Relaxed structures: Pbca HfO2(010) on R-3m GeSb2Te4(0001)

3 cells of HfO2(010) on 5 of GeSb2Te4(0001), with [10-1] along [10-10]; the film is strained by +2.5% and −2.7% in the plane and +0.4% along its normal. The learned potential PET-MAD placed the film on the substrate, for up to three pairs of terminations. DFT then relaxed up to 6 Å on each side of the interface, with the rest of the substrate held and the rest of the film rigid, and the same atoms of each slab alone.

The strained slab of Pbca HfO2(010) alone (48 Hf and 96 O atoms), relaxed in r2SCAN+rVV10:
144
Lattice="0 7.3783 0 -10.6496 -3.6891 0 0 0 33.6" pbc="T T F"
O -7.816 -0.038 7.149
O -0.716 -0.039 7.149
O -4.266 3.65 7.149
O -5.353 -1.212 7.201
O -8.902 2.478 7.201
O -1.802 2.478 7.201
Hf -6.174 0.307 8.18
Hf -9.277 0.803 8.163
Hf -2.177 0.803 8.163
Hf -9.724 3.996 8.18
Hf -2.624 3.996 8.18
Hf -5.727 4.492 8.163
O -9.612 -1.332 9.006
O -4.147 0.651 9.001
O -6.062 2.357 9.006
O -7.697 4.34 9.001
O -0.597 4.34 9.001
O -2.512 6.046 9.006
O -6.055 -1.213 9.601
O -7.806 0.641 9.605
O -0.706 0.641 9.605
O -9.605 2.476 9.601
O -2.506 2.476 9.602
O -4.256 4.33 9.605
Hf -7.957 -1.395 10.448
Hf -4.098 -1.076 10.443
Hf -4.408 2.294 10.447
Hf -7.648 2.613 10.443
Hf -0.548 2.613 10.443
Hf -0.858 5.984 10.447
O -9.549 -0.332 11.408
O -2.45 -0.332 11.408
O -5.102 0.602 11.392
O -5.999 3.357 11.408
O -8.652 4.291 11.392
O -1.553 4.291 11.392
O -6.911 -1.228 12.211
O -7.784 1.542 12.195
O -0.684 1.542 12.195
O -10.461 2.461 12.211
O -3.362 2.461 12.211
O -4.234 5.231 12.195
Hf -9.712 -3.195 13.145
Hf -6.162 0.494 13.145
Hf -9.467 0.75 13.145
Hf -2.368 0.75 13.145
Hf -2.612 4.183 13.145
Hf -5.918 4.44 13.145
O -9.515 -1.204 14.066
O -4.277 0.563 14.078
O -5.965 2.485 14.066
O -7.827 4.253 14.078
O -0.727 4.253 14.078
O -2.416 6.174 14.066
O -5.98 -1.197 14.523
O -7.841 0.571 14.536
O -0.742 0.571 14.536
O -9.53 2.492 14.523
O -2.43 2.492 14.523
O -4.292 4.26 14.536
Hf -7.888 -1.385 15.457
Hf -4.095 -1.126 15.456
Hf -4.338 2.304 15.457
Hf -7.645 2.563 15.456
Hf -0.545 2.563 15.456
Hf -0.788 5.994 15.457
O -9.576 -2.17 16.405
O -10.46 0.596 16.398
O -3.361 0.596 16.398
O -6.026 1.519 16.405
O -6.91 4.285 16.398
O -2.476 5.208 16.405
O -5.136 -1.248 17.205
O -7.801 -0.325 17.198
O -8.686 2.441 17.205
O -1.587 2.441 17.205
O -4.251 3.364 17.198
O -0.701 7.053 17.198
Hf -9.662 -3.228 18.146
Hf -6.112 0.461 18.146
Hf -9.417 0.719 18.146
Hf -2.317 0.719 18.146
Hf -2.562 4.15 18.146
Hf -5.867 4.408 18.146
O -9.613 -1.275 19.066
O -4.203 0.645 19.079
O -6.063 2.414 19.066
O -7.752 4.334 19.079
O -0.653 4.334 19.079
O -2.514 6.103 19.066
O -6.051 -1.279 19.523
O -7.741 0.64 19.537
O -0.641 0.64 19.537
O -9.6 2.41 19.523
O -2.501 2.41 19.523
O -4.191 4.329 19.537
Hf -7.935 -1.354 20.457
Hf -4.141 -1.094 20.457
Hf -4.385 2.335 20.457
Hf -7.691 2.595 20.457
Hf -0.591 2.595 20.457
Hf -0.835 6.024 20.457
O -9.551 -0.311 21.415
O -2.451 -0.311 21.415
O -5.125 0.609 21.399
O -6.001 3.378 21.415
O -8.675 4.298 21.399
O -1.575 4.298 21.399
O -6.869 -1.248 22.215
O -7.768 1.507 22.198
O -0.668 1.507 22.198
O -10.419 2.441 22.215
O -3.319 2.441 22.215
O -4.218 5.196 22.198
Hf -9.732 -3.244 23.159
Hf -6.182 0.445 23.159
Hf -9.417 0.768 23.162
Hf -2.317 0.768 23.162
Hf -2.633 4.134 23.159
Hf -5.867 4.457 23.162
O -9.579 -1.207 24.005
O -4.276 0.628 24.007
O -6.029 2.482 24.005
O -7.825 4.317 24.007
O -0.726 4.317 24.007
O -2.479 6.171 24.005
O -5.922 -1.199 24.62
O -7.834 0.51 24.61
O -0.734 0.51 24.61
O -9.471 2.49 24.62
O -2.372 2.49 24.62
O -4.284 4.199 24.61
Hf -7.945 -1.545 25.424
Hf -3.948 -1.047 25.439
Hf -4.395 2.144 25.424
Hf -7.498 2.642 25.439
Hf -0.399 2.642 25.439
Hf -0.845 5.833 25.424
O -3.612 0.627 26.43
O -7.161 4.316 26.43
O -0.062 4.316 26.43
O -9.586 -1.848 26.484
O -6.036 1.841 26.484
O -2.486 5.531 26.484
